Relaxed structures: I-42m Cu2ZnGeS4(001) on Cmc21 Ca3Ti2O7(100)

1 cell of Cu2ZnGeS4(001) on 1 of Ca3Ti2O7(100), with [100] along [010]; the film is strained by +3.3% and +2.6% in the plane and −3.8% along its normal. The learned potential PET-MAD placed the film on the substrate, for up to three pairs of terminations. DFT then relaxed up to 6 Å on each side of the interface, with the rest of the substrate held and the rest of the film rigid, and the same atoms of each slab alone.

The interface (12 Ca, 10 Cu, 5 Ge, 28 O, 20 S, 8 Ti and 5 Zn atoms), relaxed in r2SCAN+rVV10:
88
Lattice="5.3996 0 0 0 5.4357 0 0 0 57.6" pbc="T T F"
O 3.705 0.065 7.212
O 1.698 2.784 7.212
Ca 1.457 0.459 7.423
Ca 3.951 3.181 7.424
O 5.151 1.801 8.835
O 0.252 4.52 8.836
Ti 4.054 0.261 9.068
Ti 1.35 2.978 9.066
O 2.455 1.294 9.368
O 2.946 4.013 9.369
Ca 1.363 0.009 11.03
O 4.432 0.291 11.015
Ca 4.04 2.73 11.031
O 0.969 3.008 11.016
O 2.491 1.343 12.64
O 2.909 4.061 12.64
Ti 4.052 0.228 12.934
Ti 1.348 2.946 12.934
O 5.189 1.768 13.172
O 0.211 4.486 13.172
Ca 1.393 0.407 14.646
Ca 4.006 3.125 14.646
O 3.713 0.103 14.841
O 1.687 2.821 14.841
O 1.013 0.103 16.874
O 4.387 2.821 16.874
Ca 4.093 0.407 17.068
Ca 1.306 3.125 17.068
O 2.489 1.768 18.542
O 2.911 4.486 18.542
Ti 1.352 0.228 18.78
Ti 4.048 2.946 18.78
O 5.191 1.343 19.075
O 0.209 4.061 19.075
Ca 4.058 0.015 20.693
O 1.734 0.291 20.692
Ca 1.332 2.705 20.687
O 3.655 3.013 20.714
O 5.154 1.315 22.334
O 0.245 4.004 22.316
Ti 4.071 2.98 22.601
Ti 1.339 0.255 22.671
O 2.473 1.788 22.893
O 2.954 4.509 22.9
Ca 4.096 0.489 24.343
Ca 1.359 3.182 24.33
O 0.944 0.049 24.46
O 4.406 2.799 24.541
Cu 4.564 3.533 26.309
S 0.999 2.533 27.182
S 3.485 5.228 27.189
Zn 4.927 1.166 28.477
Ge 2.199 3.9 28.494
S 3.53 2.594 29.793
S 0.917 5.212 29.809
Cu 2.231 1.189 31.036
Cu 4.918 3.896 31.041
S 0.826 2.495 32.283
S 3.623 5.306 32.283
Ge 4.92 1.186 33.587
Zn 2.221 3.904 33.585
S 3.616 2.497 34.891
S 0.827 5.314 34.893
Cu 2.225 1.184 36.132
Cu 4.925 3.9 36.129
S 0.923 2.588 37.372
S 3.526 5.213 37.372
Zn 4.921 1.187 38.675
Ge 2.22 3.904 38.676
S 3.527 2.597 39.983
S 0.917 5.215 39.981
Cu 2.225 1.182 41.218
Cu 4.925 3.902 41.222
S 0.826 2.495 42.462
S 3.623 5.306 42.462
Ge 4.92 1.186 43.766
Zn 2.221 3.904 43.764
S 3.616 2.497 45.07
S 0.827 5.314 45.072
Cu 2.228 1.181 46.33
Cu 4.925 3.9 46.299
S 0.913 2.596 47.55
S 3.541 5.207 47.549
Zn 4.923 1.186 48.908
Ge 2.223 3.904 48.87
S 3.38 2.488 50.207
S 1.069 5.322 50.207
Cu 4.915 3.916 50.429

The strained slab of I-42m Cu2ZnGeS4(001) alone (10 Cu, 5 Ge, 20 S and 5 Zn atoms), relaxed in r2SCAN+rVV10:
40
Lattice="5.3996 0 0 0 5.4357 0 0 0 38.4" pbc="T T F"
Cu 4.911 3.903 7.418
S 1.055 2.484 7.653
S 3.368 5.322 7.654
Zn 4.911 1.185 8.969
Ge 2.211 3.903 8.999
S 3.52 2.597 10.321
S 0.904 5.21 10.32
Cu 2.214 1.184 11.555
Cu 4.914 3.902 11.561
S 0.815 2.496 12.802
S 3.612 5.306 12.802
Ge 4.909 1.187 14.106
Zn 2.209 3.905 14.104
S 3.605 2.497 15.41
S 0.816 5.315 15.412
Cu 4.913 3.9 16.648
Cu 2.213 1.185 16.651
S 0.912 2.588 17.891
S 3.514 5.213 17.891
Zn 4.909 1.187 19.194
Ge 2.209 3.905 19.195
S 3.515 2.597 20.502
S 0.905 5.215 20.5
Cu 2.213 1.183 21.737
Cu 4.913 3.902 21.741
S 0.815 2.496 22.981
S 3.612 5.306 22.981
Ge 4.909 1.187 24.285
Zn 2.209 3.905 24.284
S 3.605 2.497 25.59
S 0.816 5.315 25.591
Cu 2.217 1.182 26.849
Cu 4.913 3.9 26.819
S 0.901 2.596 28.069
S 3.529 5.207 28.068
Zn 4.911 1.187 29.427
Ge 2.211 3.905 29.389
S 3.369 2.488 30.727
S 1.057 5.322 30.726
Cu 4.904 3.916 30.949
